Computed properties of K2AuCuSe2 (C2/m)

K2AuCuSe2 was derived from Cs2AuCuSe2 (C2/m; itself a constructed crystal) by replacing Cs by K.

Structure relaxed by r2SCAN in our DFT code. Also run on that structure: the hybrid HSE06 (VASP). Relaxed separately: PBEsol (our DFT code) and the machine-learned potential SevenNet-0.

Computing times, on virtual CPUs of a shared AMD EPYC server
Method | k-points | One run
r2SCAN (our DFT code) | 5×5×5 | 48 s on 1 CPU
PBEsol (our DFT code) | 5×5×5 | 34 s on 1 CPU
r2SCAN+D3(BJ)-ATM (our DFT code) | 5×5×5 | 30 s on 1 CPU
TASK (GPAW) | 5×5×5 | not given
HSE06 (VASP) | 3×3×3 | not given
DD-r2SCANH (VASP) | 3×3×3 | not given
SevenNet-0 | n/a | under 1 s on 1 CPU
One run is the wall time to compute the 6-atom cell from scratch, at fixed geometry with those k-points, plus any analysis of its bands, orbitals and charges, which differs between methods. One run of DD-r2SCANH (VASP) leaves out the run for its permittivity.

Monoclinic, C2/m (No. 12), with a = 14.936 Å, b = 4.840 Å, c = 5.187 Å, β = 91.1°
Cu 2a (0, 0, 0)
Se 4i (0.1327, 0, 0.224)
K 4i (0.3538, 0, 0.267)
Au 2c (0, 0, 1/2)

Property | Method and value
Band gap (eV) | r2SCAN gives 1.58, HSE06 gives 2.26, PBEsol gives 1.21
Formation energy (eV/atom) | r2SCAN gives −0.834, PBEsol gives −0.661, SevenNet-0 gives −0.741
Volume per atom (Å³) | r2SCAN gives 31.24, PBEsol gives 30.72, SevenNet-0 gives 32.70
Mean static permittivity | r2SCAN gives 8.1, PBEsol gives 9.6
Bulk modulus (GPa) | PBEsol gives 18, SevenNet-0 gives 13
Harmonic-mean electron mass (m_e) | r2SCAN gives 0.417, PBEsol gives 0.321
Harmonic-mean hole mass (m_e) | PBEsol gives 0.35
Long-wavelength refractive index | r2SCAN gives 2.19, PBEsol gives 2.35
Shear modulus (GPa) | PBEsol gives 7, SevenNet-0 gives 5
Debye temperature from elasticity (K) | PBEsol gives 131, SevenNet-0 gives 116
Highest TO phonon at Γ (cm⁻¹) | r2SCAN gives 312, PBEsol gives 318, SevenNet-0 gives 262

In r2SCAN the gap is indirect; the valence edge is mainly Se p and Cu d. Local-orbital LDA in the program SIESTA disagrees on the volume per atom, giving 27.82 Å³. The hybrid DD-r2SCANH in the program VASP disagrees on the band gap, giving 2.90 eV.

At 0 K, r2SCAN finds no imaginary vibration at the zone centre.